Relaxed surfaces of HgZn3S4 (P-43m)

Miller indices refer to the conventional cell with roughly a = 5.5 Å. A slab's termination, or an adsorbate's site, needn't be the most stable one. Unless it was free, the lattice is the bulk crystal's, which may come from another functional.

A (110) slab (3 Hg, 12 S and 9 Zn atoms), relaxed in r2SCAN+rVV10 with the first 8 atoms held:
24
Lattice="5.4978 0 0 0 7.7751 0 0 0 23.9706" pbc="T T F"
S 1.453 3.888 10.958
Zn 2.749 1.944 11.069
Zn 2.749 5.831 11.069
S 1.453 0 11.181
Zn 0 0 13.013
S 4.044 1.832 13.013
Hg 0 3.888 13.013
S 4.044 5.943 13.013
S 1.587 0 6.892
S 1.293 3.888 7.125
Zn 2.42 1.984 7.627
Zn 2.42 5.791 7.627
Hg 0.138 0 8.943
Zn 0.025 3.888 9.068
S 4.101 2.03 9.167
S 4.101 5.745 9.167
S 1.465 0 14.852
Zn 2.777 1.929 15.013
Zn 2.777 5.846 15.013
S 1.484 3.888 15.061
Zn 5.156 3.888 16.393
Hg 5.106 0 16.527
S 3.956 2.09 17
S 3.956 5.685 17

A (100) slab (3 Hg, 12 S and 9 Zn atoms), relaxed in r2SCAN+rVV10:
24
Lattice="5.4978 0 0 0 5.4978 0 0 0 30.6334" pbc="T T F"
Zn 2.749 0 8.163
S 4.121 1.624 8.304
S 1.376 3.874 8.304
Hg 0 0 9.729
Zn 2.749 2.749 9.858
S 1.438 1.426 11.272
S 4.059 4.072 11.272
Zn 2.749 0 12.578
Zn 0 2.749 12.559
S 4.045 1.459 13.863
S 1.452 4.039 13.863
Hg 0 0 15.317
Zn 2.749 2.749 15.317
S 1.459 1.452 16.77
S 4.039 4.045 16.77
Zn 2.749 0 18.074
Zn 0 2.749 18.055
S 4.072 1.438 19.361
S 1.426 4.059 19.361
Zn 2.749 2.749 20.775
Hg 0 0 20.905
S 1.624 1.376 22.33
S 3.874 4.121 22.33
Zn 0 2.749 22.471

A (310) slab (6 Hg, 24 S and 18 Zn atoms), relaxed in r2SCAN+rVV10 with the first 24 atoms held:
48
Lattice="5.4978 0 0 0 17.3856 0 0 0 27.1792" pbc="T T F"
Zn 2.749 4.346 11.416
Zn 2.749 13.039 11.416
S 4.044 17.286 11.366
S 4.044 8.793 11.466
S 1.453 14.828 12.186
Hg 0 1.739 12.286
Zn 0 10.431 12.286
S 1.453 6.035 12.386
S 4.044 12.07 13.105
S 4.044 3.577 13.205
Zn 2.749 7.824 13.155
Zn 2.749 16.516 13.155
S 1.453 9.612 13.924
Zn 0 5.216 14.024
Hg 0 13.908 14.024
S 1.453 0.819 14.124
S 4.044 6.854 14.844
Zn 2.749 2.608 14.894
Zn 2.749 11.301 14.894
S 4.044 15.747 14.943
S 1.453 4.396 15.663
Zn 0 0 15.763
Hg 0 8.693 15.763
S 1.453 12.989 15.863
S 3.77 1.887 7.871
Hg 5.402 0.253 8.002
S 1.531 16.234 8.84
Zn 5.009 3.264 9.262
S 3.851 5.134 9.516
S 3.882 14.099 9.602
Zn 2.649 0.746 9.67
Hg 0.005 12.454 9.765
S 1.406 2.635 10.372
Zn 5.459 15.591 10.536
S 1.63 11.079 10.642
Hg 5.126 6.731 10.853
Zn 2.389 6.295 16.275
S 4.268 1.855 16.561
Zn 2.718 14.825 16.639
S 4.02 10.565 16.698
Zn 2.747 0.502 17.19
Zn 5.427 12.283 17.504
S 1.235 16.41 17.532
S 1.381 7.678 17.721
Zn 2.277 9.691 17.902
S 4.194 14.077 18.349
Zn 2.683 12.663 18.882
S 1.16 11.197 19.237

A (331) slab (9 Hg, 36 S and 27 Zn atoms), relaxed in r2SCAN+rVV10 with the first 24 atoms held:
72
Lattice="7.7751 0 0 3.8875 16.9454 0 0 0 24.6362" pbc="T T F"
S 2.056 7.504 10.926
S 5.72 7.504 10.926
S 7.775 16.156 10.854
S 3.888 16.105 11.071
Zn 1.944 0.446 11.26
Zn 5.831 0.446 11.26
Zn 3.888 8.919 11.26
Hg 7.775 8.919 11.26
S 3.888 4.562 12.115
S 5.72 12.855 12.188
S 9.831 12.855 12.188
S 7.775 4.511 12.333
Zn 1.944 5.797 12.521
Zn 5.831 5.797 12.521
Zn 3.888 14.27 12.521
Hg 7.775 14.27 12.521
S 1.832 1.261 13.449
S 5.943 1.261 13.449
S 3.888 9.913 13.376
S 7.775 9.862 13.594
Hg 3.888 2.676 13.782
Zn 7.775 2.676 13.782
Zn 5.831 11.148 13.782
Zn 9.719 11.148 13.782
S 7.775 0.342 7.026
S 6.021 8.434 7.089
S 9.529 8.434 7.089
S 7.775 16.901 7.161
Hg 3.888 9.303 7.687
Zn 1.993 0.892 7.917
Zn 5.782 0.892 7.917
Zn 7.775 9.459 8.001
S 7.775 5.539 8.168
S 5.942 13.739 8.317
S 9.608 13.739 8.317
Hg 3.888 15.096 8.261
S 3.888 5.377 8.357
Zn 1.969 6.641 8.586
Zn 5.806 6.641 8.586
Zn 7.775 15.07 8.604
Hg 7.775 3.673 9.63
S 7.775 10.917 9.731
S 2.057 2.219 9.805
S 5.718 2.219 9.805
Zn 3.888 3.678 9.821
S 3.888 10.768 9.854
Zn 5.764 12.13 9.855
Zn 9.786 12.13 9.855
S 1.87 6.716 14.713
S 5.905 6.716 14.713
S 3.888 15.36 14.697
S 7.775 15.211 14.947
Zn 7.775 8.061 15.071
Zn 5.867 16.565 15.078
Zn 9.683 16.565 15.078
Hg 3.888 8.2 15.2
Zn 1.887 4.775 15.783
Zn 5.889 4.775 15.783
Zn 7.775 13.169 15.799
Hg 3.888 13.289 15.873
S 7.775 3.563 16.048
S 5.924 11.904 16.102
S 9.626 11.904 16.102
S 3.888 3.888 16.447
Zn 3.888 1.718 16.968
Zn 5.866 9.854 17.144
Zn 9.684 9.854 17.144
S 2.191 0.301 17.326
S 5.584 0.301 17.326
Hg 7.775 1.197 17.253
S 7.775 8.691 17.347
S 3.888 8.926 17.675
